Relaxed structures from a DFT study of these cases:
- a Si dangling bond (backed by two N and one O) with P in place of the Si near the interface of Si4O5N2 on Si(001)
- a Si dangling bond (backed by two N and one O) near the interface of Si4O5N2 on Si(001)

They can include metastable forms and reference structures, such as a clean host or a free molecule. Learned potentials proposed many of the starting structures, and made any amorphous part.

A periodic cell (H5N22O54PSi153), relaxed in HSE06:
235
Lattice="11.5491 0 0 0 11.5491 0 -0.5436 -0.5228 28.8671" pbc="T T T"
O 10.911 7.279 0.16
O 3.295 11.318 0.32
O 0.387 11.354 0.308
Si 10.294 11.423 0.501
Si 2.219 3.543 0.624
Si 9.29 3.832 0.562
O 5.13 6.033 0.585
Si 4.939 11.26 0.592
Si 4.568 7.547 0.653
Si 5.18 3.279 0.775
Si 9.468 7.445 0.994
Si 2.271 7.583 1.025
Si 1.841 11.348 1.118
Si 9.566 1.789 1.819
O 5.555 8.077 1.834
Si 5.452 5.226 2.014
Si 1.81 5.51 2.016
Si 9.555 9.577 1.959
Si 5.482 1.465 2.109
Si 1.851 1.827 2.224
Si 9.369 5.51 2.219
Si 5.536 9.671 2.267
Si 1.815 9.422 2.38
Si 7.58 1.718 3.255
Si 11.363 1.86 3.409
Si 11.405 5.548 3.413
Si 7.377 5.594 3.406
Si 7.615 9.649 3.383
Si 3.651 5.556 3.506
Si 11.337 9.452 3.516
Si 3.707 1.722 3.624
Si 3.694 9.569 3.728
Si 7.494 3.644 4.731
Si 7.494 7.603 4.696
Si 7.582 -0.069 4.813
Si 11.357 7.489 4.804
Si 11.367 11.448 4.781
Si 3.704 3.682 4.915
Si 11.38 3.702 4.859
Si 3.702 7.514 4.869
Si 3.648 11.446 5.048
Si 9.406 7.525 6.13
Si 9.478 -0.107 6.189
Si 1.749 3.681 6.237
Si 5.647 3.668 6.22
Si 9.414 3.697 6.161
Si 1.737 7.531 6.182
Si 5.642 7.553 6.185
Si 5.662 11.423 6.222
Si 1.671 11.433 6.25
Si 9.42 5.626 7.542
Si 1.711 9.472 7.533
Si 9.446 9.474 7.506
Si 1.726 1.778 7.613
Si 5.629 1.762 7.598
Si 9.456 1.79 7.572
Si 1.748 5.628 7.58
Si 5.652 5.625 7.556
Si 5.621 9.479 7.555
Si 3.681 1.75 8.924
Si 7.54 1.756 8.95
Si 3.701 5.633 8.92
Si 11.356 5.631 8.931
Si 3.65 9.495 8.872
Si 7.543 9.488 8.914
Si 11.359 9.484 8.904
Si 11.366 1.777 8.961
Si 7.538 5.629 8.957
Si -0.172 -0.164 10.318
Si 3.662 -0.171 10.29
Si 7.53 -0.162 10.329
Si -0.171 3.692 10.3
Si 3.688 3.675 10.263
Si 7.528 3.679 10.284
Si -0.171 7.589 10.279
Si 3.662 7.598 10.259
Si 7.537 7.583 10.291
Si 9.443 3.639 11.63
Si 1.776 3.657 11.642
Si 5.6 3.681 11.633
Si 9.469 7.612 11.644
Si 5.584 7.665 11.617
Si 1.766 -0.172 11.696
Si 5.568 -0.162 11.671
Si 9.462 -0.156 11.696
Si 1.752 7.563 11.664
Si 9.489 5.613 12.85
Si 5.534 5.693 12.845
Si 5.567 1.758 13.027
Si 1.758 5.587 12.968
Si 1.754 1.755 13.07
Si 9.45 1.756 13.077
Si 1.809 9.464 13.097
Si 5.619 9.526 13.127
Si 9.453 9.5 13.1
Si 7.513 5.776 14.033
Si -0.206 5.435 14.263
Si 3.696 5.669 14.315
Si 7.479 1.721 14.399
Si -0.142 9.422 14.424
Si -0.169 1.709 14.461
Si 3.68 1.81 14.453
Si 3.72 9.463 14.55
Si 7.554 9.635 14.542
Si 7.329 3.866 15.282
Si -0.121 7.357 15.546
Si 7.525 7.538 15.585
Si -0.152 -0.232 15.84
Si 3.61 3.808 15.758
Si 3.753 -0.093 15.85
Si -0.26 3.615 15.856
Si 3.739 7.464 15.879
Si 7.611 -0.001 16.101
Si 9.056 3.851 16.755
Si 5.626 4.435 16.802
Si 9.476 7.066 16.773
Si 1.694 6.872 16.944
Si 5.784 6.786 16.954
Si 1.778 0.197 17.072
H 1.749 1.695 17.057
Si 1.711 4.366 17.098
Si 5.561 -0.03 17.4
N 9.284 5.417 17.432
Si 9.697 -0.014 17.486
O 8.262 2.72 17.733
O 1.401 7.84 18.245
O 6.029 3.918 18.341
O 5.299 10.12 18.276
N 9.743 7.641 18.405
O 10.285 1.14 18.537
O 6.289 6.975 18.508
O 9.467 10.257 18.462
N 5.624 1.309 18.564
Si 6.888 2.57 18.621
O 1.995 3.716 18.59
Si 9.693 6.019 18.958
Si 1.866 -0.044 19.422
Si 9.366 8.952 19.406
O 11.126 5.466 19.478
O 3.406 8.661 19.636
Si 4.411 9.931 19.643
Si 1.798 8.379 19.709
N 3.551 -0.121 19.809
Si 7.134 7.083 19.89
Si 4.516 1.289 19.972
Si 10.912 1.346 20.039
N 1.092 1.504 19.992
N 7.781 8.695 20.011
O 7.512 2.336 20.089
Si 1.954 3.071 20.085
N 8.481 5.95 20.137
N 1.169 9.993 20.056
N 3.526 2.576 20.63
O 1.341 7.119 20.7
O 10.347 9.04 20.744
O 7.492 -0.272 20.84
Si 0.437 5.723 20.834
O 10.611 0.014 20.893
O 10.222 2.533 20.904
H 6.138 6.859 20.939
O 5.41 9.699 20.885
O 1.336 4.329 21.001
Si 7.014 9.754 21.101
Si 7.126 1.253 21.244
Si -0.128 10.197 21.167
N 5.447 1.401 21.434
Si 9.014 5.663 21.737
N 10.742 5.895 22.037
P 4.512 2.68 22.119
O 8.665 4.162 22.221
Si 9.334 2.7 22.271
O 8.096 1.664 22.456
O 8.083 6.689 22.57
O 7.352 9.274 22.618
O 0.482 10.352 22.664
Si 7.228 7.821 23.326
O 3.805 1.903 23.367
O 5.638 7.453 23.358
O 10.244 2.464 23.571
H 1.22 4.72 23.727
Si 10.947 6.173 23.726
O 10.779 7.749 24.089
Si 0.995 10.868 24.134
O 2.512 -0.116 24.247
H 7.063 4.41 24.318
N 0.843 5.462 24.301
O 3.222 8.082 24.326
O 9.635 5.54 24.456
O 0.072 0.54 24.639
Si 3.584 1.01 24.731
Si 4.706 7.52 24.678
Si 10.509 1.659 24.945
N 7.822 7.752 24.927
N 0.874 9.472 25.111
N 7.111 4.961 25.162
O 4.919 0.273 25.301
Si 8.379 6.096 25.316
O 4.61 6.038 25.361
Si 10.902 8.754 25.359
Si 2.189 8.485 25.528
O 9.783 9.907 25.465
O 9.216 0.914 25.577
N 5.367 8.628 25.815
O 3.078 1.974 25.946
O 10.999 2.767 25.997
Si 1.338 5.536 25.951
Si 7.047 8.839 26.035
N 7.262 10.559 26.009
Si 5.737 5.156 26.157
O 1.808 7.06 26.201
Si 8.89 11.024 26.245
O 2.462 4.447 26.355
Si 5.894 -0.073 26.578
O 2.941 9.361 26.642
O 10.898 7.909 26.73
N 5.098 3.68 26.76
Si 3.407 3.257 26.925
N 8.871 6.171 26.937
N 0 5.247 27.003
O 6.444 1.306 27.226
Si 4.437 9.108 27.161
Si -0.405 3.613 27.355
O 6.299 6.03 27.415
Si 10.461 6.507 27.425
O 7.439 8.388 27.55
N 5.064 10.568 27.832
O 9.208 11.036 27.84
Si 6.07 2.749 27.888
Si 7.627 6.805 27.939
O 0.697 2.823 28.214
O 4.372 7.915 28.231
O 9.878 3.609 28.323
O 7.429 3.401 28.464
H 1.208 7.291 28.535
N 3.187 2.941 28.648

A periodic cell (H5N22O54PSi153, charge -1, net moment 1 μB), relaxed in HSE06:
235
Lattice="11.5491 0 0 0 11.5491 0 -0.5436 -0.5228 28.8671" pbc="T T T"
O 10.927 7.242 0.155
O 0.401 11.33 0.331
O 3.309 11.293 0.35
Si 10.308 11.399 0.515
Si 2.219 3.53 0.645
Si 9.306 3.805 0.568
O 5.144 5.999 0.617
Si 4.949 11.21 0.643
Si 4.572 7.508 0.686
Si 5.19 3.258 0.806
Si 9.487 7.409 0.991
Si 2.273 7.562 1.04
Si 1.852 11.329 1.141
Si 9.573 1.768 1.829
O 5.547 8.041 1.877
Si 5.463 5.201 2.049
Si 1.806 5.494 2.033
Si 9.56 9.547 1.958
Si 5.487 1.438 2.131
Si 1.853 1.812 2.239
Si 9.38 5.486 2.228
Si 5.531 9.633 2.311
Si 1.819 9.401 2.397
Si 7.586 1.707 3.266
Si 11.365 1.849 3.42
Si 11.406 5.536 3.429
Si 7.391 5.583 3.42
Si 7.624 9.631 3.393
Si 3.649 5.542 3.521
Si 11.335 9.439 3.523
Si 3.708 1.712 3.637
Si 3.686 9.551 3.759
Si 7.498 3.634 4.742
Si 7.499 7.592 4.708
Si 7.585 -0.08 4.817
Si 11.354 7.48 4.815
Si 11.363 11.438 4.786
Si 3.7 3.672 4.928
Si 11.38 3.692 4.87
Si 3.696 7.497 4.886
Si 3.64 11.44 5.059
Si 9.406 7.523 6.142
Si 9.477 -0.109 6.196
Si 1.746 3.678 6.247
Si 5.646 3.669 6.224
Si 9.414 3.695 6.171
Si 1.73 7.526 6.193
Si 5.641 7.549 6.189
Si 5.659 11.424 6.22
Si 1.663 11.433 6.257
Si 1.704 9.474 7.534
Si 5.612 9.482 7.546
Si 9.441 9.476 7.512
Si 1.718 1.778 7.619
Si 5.623 1.764 7.596
Si 9.451 1.79 7.577
Si 1.742 5.626 7.587
Si 5.648 5.625 7.561
Si 9.418 5.626 7.551
Si 3.675 1.758 8.923
Si 7.531 1.765 8.946
Si 3.695 5.641 8.922
Si 11.352 5.638 8.938
Si 3.645 9.506 8.865
Si 7.527 9.5 8.904
Si 11.355 9.493 8.906
Si 11.36 1.784 8.967
Si 7.532 5.638 8.959
Si -0.178 -0.154 10.32
Si 3.655 -0.161 10.285
Si 7.512 -0.152 10.319
Si -0.177 3.702 10.304
Si 3.68 3.684 10.262
Si 7.516 3.688 10.28
Si -0.175 7.601 10.279
Si 3.654 7.615 10.251
Si 7.517 7.603 10.279
Si 1.771 3.673 11.644
Si 5.59 3.695 11.63
Si 9.43 3.657 11.621
Si 5.569 7.682 11.613
Si 9.449 7.651 11.617
Si 1.764 -0.155 11.694
Si 5.557 -0.142 11.668
Si 9.442 -0.139 11.678
Si 1.75 7.588 11.661
Si 5.505 5.71 12.838
Si 9.447 5.656 12.803
Si 5.554 1.778 13.028
Si 1.755 5.614 12.957
Si 1.758 1.771 13.07
Si 9.432 1.768 13.057
Si 1.805 9.489 13.098
Si 5.61 9.546 13.119
Si 9.441 9.528 13.086
Si 7.487 5.8 14.013
Si -0.247 5.514 14.189
Si 3.681 5.673 14.329
Si -0.185 1.723 14.424
Si 7.471 1.74 14.392
Si -0.158 9.481 14.414
Si 3.678 1.834 14.469
Si 3.719 9.495 14.549
Si 7.546 9.657 14.527
Si 7.295 3.893 15.261
Si -0.152 7.415 15.514
Si 7.496 7.559 15.567
Si 11.229 3.683 15.711
Si 3.581 3.824 15.8
Si -0.136 -0.184 15.853
Si 3.776 -0.07 15.861
Si 3.727 7.491 15.866
Si 7.618 0.011 16.086
Si 9.047 3.895 16.704
Si 9.45 7.103 16.749
Si 5.618 4.45 16.816
Si 1.664 6.933 16.906
H 1.776 1.738 17.001
Si 1.572 4.435 16.976
Si 5.766 6.805 16.955
Si 1.808 0.243 17.081
Si 5.599 -0.005 17.416
N 9.277 5.452 17.399
Si 9.697 0.018 17.49
O 8.316 2.734 17.675
O 1.405 7.896 18.217
O 6.126 3.954 18.317
O 5.315 10.161 18.301
O 1.424 3.776 18.437
N 9.695 7.681 18.375
O 9.435 10.284 18.449
N 5.715 1.325 18.53
O 6.291 7.008 18.499
O 10.272 1.151 18.553
Si 6.947 2.576 18.584
Si 9.67 6.06 18.932
Si 1.907 0.041 19.443
Si 9.35 8.983 19.4
O 11.106 5.567 19.451
O 3.409 8.74 19.619
Si 1.807 8.441 19.685
Si 4.413 10.021 19.673
N 3.587 -0.027 19.839
Si 4.475 1.502 19.893
N 3.523 2.817 19.888
Si 1.929 3.133 19.859
Si 7.126 7.101 19.889
N 1.076 1.527 19.989
O 7.592 2.327 20.04
N 7.777 8.708 20.029
N 1.18 10.055 20.038
Si 10.919 1.361 20.052
N 8.473 5.967 20.124
O 1.339 7.181 20.672
O 10.36 9.066 20.714
O 7.489 -0.27 20.838
Si 0.462 5.755 20.784
O 10.604 0.036 20.923
O 10.235 2.555 20.913
O 1.362 4.385 20.89
H 6.13 6.87 20.937
O 5.402 9.714 20.915
Si 7.004 9.767 21.115
Si 7.122 1.271 21.191
Si -0.114 10.225 21.151
N 5.451 1.524 21.391
Si 9.034 5.665 21.715
N 10.764 5.897 22.016
O 8.677 4.173 22.218
Si 9.328 2.7 22.261
O 8.098 1.658 22.418
P 4.985 2.655 22.591
O 8.109 6.689 22.57
O 7.35 9.271 22.635
O 0.499 10.331 22.663
Si 7.247 7.811 23.327
O 5.66 7.427 23.38
O 4.013 1.806 23.588
O 10.216 2.45 23.584
H 1.335 4.8 23.669
Si 10.968 6.147 23.704
O 10.792 7.723 24.086
Si 1.004 10.841 24.135
O 2.516 -0.14 24.299
H 7.055 4.374 24.313
N 0.859 5.433 24.297
O 3.248 8.054 24.351
O 9.664 5.515 24.457
O 0.065 0.507 24.633
Si 4.729 7.483 24.697
Si 3.615 0.916 24.868
Si 10.504 1.63 24.936
N 7.842 7.721 24.934
N 0.894 9.441 25.121
N 7.127 4.92 25.162
Si 8.397 6.058 25.304
O 4.9 0.122 25.45
O 4.627 5.995 25.374
Si 10.922 8.719 25.356
Si 2.208 8.454 25.548
O 9.806 9.873 25.48
O 9.219 0.878 25.585
Si 1.358 5.498 25.943
N 5.39 8.576 25.852
O 11.005 2.718 26.009
O 3.083 1.878 26.079
Si 7.071 8.791 26.055
N 7.289 10.509 26.061
Si 5.755 5.107 26.16
O 1.834 7.02 26.217
Si 8.915 10.989 26.258
O 2.477 4.397 26.354
Si 5.93 -0.148 26.675
O 10.914 7.87 26.729
O 2.964 9.32 26.674
N 5.11 3.633 26.778
N 8.886 6.122 26.933
Si 3.415 3.218 26.962
N 0.018 5.21 26.997
Si 4.458 9.054 27.195
O 6.459 1.25 27.3
Si -0.392 3.577 27.353
O 6.314 5.974 27.428
Si 10.476 6.467 27.416
O 7.463 8.331 27.569
Si 6.079 2.713 27.915
Si 7.645 6.746 27.94
N 5.107 10.483 27.916
O 9.239 11.017 27.854
O 0.712 2.8 28.227
O 9.895 3.582 28.332
O 4.381 7.855 28.257
O 7.44 3.373 28.48
H 1.221 7.274 28.546
N 3.196 2.945 28.693

A periodic cell (H5N22O54PSi153, charge -2), relaxed in HSE06:
235
Lattice="11.5491 0 0 0 11.5491 0 -0.5436 -0.5228 28.8671" pbc="T T T"
O 10.914 7.279 0.157
O 0.403 11.347 0.273
O 3.299 11.314 0.297
Si 10.313 11.423 0.505
Si 2.228 3.546 0.633
Si 9.294 3.824 0.562
O 5.136 6.029 0.576
Si 4.572 7.542 0.646
Si 4.941 11.262 0.598
Si 5.185 3.277 0.783
Si 9.475 7.447 1.007
Si 2.279 7.58 1.03
Si 1.848 11.347 1.107
Si 9.572 1.783 1.814
O 5.578 8.086 1.8
Si 5.46 5.225 2.014
Si 1.813 5.506 2.018
Si 9.564 9.583 1.962
Si 5.489 1.461 2.106
Si 1.855 1.824 2.216
Si 9.374 5.504 2.216
Si 5.548 9.672 2.262
Si 1.822 9.424 2.377
Si 7.587 1.719 3.243
Si 11.371 1.855 3.403
Si 11.408 5.549 3.412
Si 7.382 5.594 3.402
Si 7.624 9.649 3.381
Si 3.657 5.554 3.503
Si 11.346 9.451 3.519
Si 3.711 1.723 3.616
Si 3.705 9.565 3.722
Si 7.49 3.643 4.731
Si 7.504 7.601 4.702
Si 7.593 -0.067 4.812
Si 11.359 7.487 4.813
Si 11.376 11.445 4.787
Si 3.705 3.681 4.914
Si 11.381 3.699 4.855
Si 3.705 7.513 4.872
Si 3.659 11.445 5.043
Si 9.412 7.524 6.139
Si 9.486 -0.111 6.192
Si 1.749 3.682 6.235
Si 5.647 3.675 6.223
Si 9.413 3.697 6.157
Si 1.741 7.531 6.187
Si 5.648 7.555 6.186
Si 5.671 11.424 6.222
Si 1.684 11.427 6.252
Si 9.428 5.623 7.538
Si 1.72 9.469 7.538
Si 9.45 9.474 7.505
Si 1.731 1.777 7.608
Si 5.63 1.766 7.595
Si 9.459 1.791 7.566
Si 1.749 5.625 7.576
Si 5.648 5.626 7.553
Si 5.626 9.481 7.553
Si 3.683 1.75 8.925
Si 7.543 1.757 8.946
Si 3.701 5.636 8.924
Si 11.361 5.628 8.932
Si 3.658 9.492 8.882
Si 7.548 9.491 8.915
Si 11.363 9.485 8.906
Si 11.368 1.776 8.958
Si 7.54 5.631 8.951
Si -0.173 -0.16 10.321
Si 3.664 -0.17 10.297
Si 7.529 -0.161 10.331
Si -0.163 3.692 10.303
Si 3.689 3.676 10.266
Si 7.53 3.68 10.281
Si -0.167 7.588 10.281
Si 3.665 7.594 10.272
Si 7.54 7.584 10.29
Si 9.445 3.639 11.627
Si 1.78 3.655 11.643
Si 5.603 3.683 11.63
Si 9.473 7.617 11.638
Si 5.591 7.665 11.617
Si 1.765 -0.169 11.696
Si 5.57 -0.16 11.672
Si 9.462 -0.153 11.697
Si 1.754 7.565 11.662
Si 9.493 5.617 12.844
Si 5.539 5.693 12.845
Si 5.566 1.76 13.025
Si 1.761 5.59 12.966
Si 1.758 1.755 13.074
Si 9.45 1.757 13.079
Si 1.809 9.466 13.09
Si 5.621 9.529 13.128
Si 9.452 9.502 13.1
Si 7.518 5.775 14.037
Si -0.203 5.441 14.265
Si 3.699 5.673 14.319
Si 7.478 1.726 14.403
Si -0.14 9.425 14.424
Si -0.168 1.714 14.465
Si 3.686 1.815 14.458
Si 7.555 9.635 14.549
Si 3.716 9.466 14.551
Si 7.327 3.868 15.29
Si -0.121 7.363 15.549
Si 7.521 7.537 15.589
Si -0.157 -0.229 15.84
Si 3.612 3.811 15.761
Si 3.756 -0.09 15.851
Si -0.256 3.623 15.856
Si 3.737 7.469 15.881
Si 7.612 -0.003 16.099
Si 9.06 3.854 16.753
Si 5.625 4.439 16.807
Si 9.475 7.072 16.767
Si 1.695 6.872 16.939
Si 5.782 6.784 16.953
Si 1.777 0.204 17.069
H 1.737 1.701 17.089
Si 1.712 4.377 17.091
Si 5.566 -0.03 17.395
N 9.283 5.422 17.438
Si 9.695 -0.009 17.481
O 8.271 2.73 17.753
O 1.402 7.84 18.252
O 5.306 10.126 18.293
O 6.027 3.92 18.355
N 9.744 7.646 18.412
O 10.283 1.142 18.548
O 6.285 6.981 18.517
O 9.474 10.27 18.479
N 5.628 1.307 18.573
Si 6.891 2.575 18.622
O 1.995 3.728 18.596
Si 9.694 6.024 18.955
Si 1.867 -0.04 19.414
Si 9.369 8.957 19.406
O 11.124 5.469 19.486
Si 4.413 9.936 19.649
Si 1.799 8.382 19.707
O 3.407 8.665 19.652
N 3.55 -0.118 19.821
Si 7.136 7.087 19.887
Si 4.519 1.29 19.97
Si 10.914 1.348 20.041
N 1.094 1.509 20
N 7.784 8.699 20.017
O 7.51 2.341 20.097
Si 1.954 3.076 20.081
N 8.484 5.954 20.141
N 1.17 9.997 20.058
N 3.527 2.579 20.633
O 1.342 7.123 20.709
Si 0.44 5.726 20.835
O 10.346 9.045 20.752
O 7.492 -0.269 20.852
O 10.617 0.022 20.908
O 10.224 2.536 20.911
H 6.15 6.865 20.947
O 5.409 9.703 20.897
O 1.34 4.333 21.009
Si 7.015 9.755 21.103
Si 7.124 1.257 21.246
Si -0.125 10.201 21.166
N 5.445 1.404 21.44
Si 9.018 5.666 21.736
N 10.745 5.896 22.041
P 4.509 2.681 22.116
O 8.668 4.166 22.226
Si 9.334 2.702 22.273
O 8.094 1.669 22.462
O 8.089 6.689 22.576
O 7.353 9.275 22.623
O 0.487 10.349 22.665
Si 7.231 7.821 23.327
O 3.799 1.905 23.367
O 5.642 7.45 23.358
O 10.243 2.464 23.574
H 1.223 4.723 23.726
Si 10.95 6.173 23.728
O 10.781 7.751 24.086
Si 0.999 10.867 24.133
O 2.515 -0.115 24.247
H 7.07 4.414 24.314
N 0.848 5.465 24.3
O 3.227 8.078 24.321
O 9.64 5.542 24.46
O 0.075 0.54 24.634
Si 3.588 1.012 24.733
Si 4.711 7.519 24.679
Si 10.513 1.66 24.948
N 7.826 7.754 24.927
N 0.878 9.471 25.109
N 7.115 4.964 25.158
O 4.923 0.272 25.295
Si 8.382 6.098 25.32
O 4.616 6.036 25.359
Si 10.905 8.755 25.358
Si 2.194 8.485 25.525
O 9.788 9.909 25.46
O 9.222 0.912 25.577
N 5.37 8.63 25.809
O 3.081 1.975 25.945
O 11.011 2.767 25.993
Si 1.343 5.535 25.952
Si 7.049 8.84 26.036
N 7.267 10.559 26.003
Si 5.742 5.153 26.159
O 1.814 7.06 26.196
O 2.47 4.447 26.346
Si 8.894 11.022 26.25
Si 5.897 -0.074 26.579
O 2.948 9.369 26.628
O 10.904 7.906 26.725
N 5.103 3.678 26.755
Si 3.413 3.257 26.931
N 8.875 6.175 26.937
N 0.003 5.247 26.997
O 6.448 1.308 27.213
Si 4.439 9.108 27.161
Si -0.397 3.611 27.358
O 6.309 6.034 27.408
Si 10.466 6.506 27.428
O 7.441 8.388 27.547
N 5.069 10.565 27.827
O 9.215 11.03 27.838
Si 6.073 2.745 27.895
Si 7.634 6.806 27.949
O 0.717 2.832 28.204
O 4.361 7.898 28.205
O 9.879 3.6 28.309
O 7.441 3.4 28.443
H 1.218 7.292 28.538
N 3.195 2.942 28.644
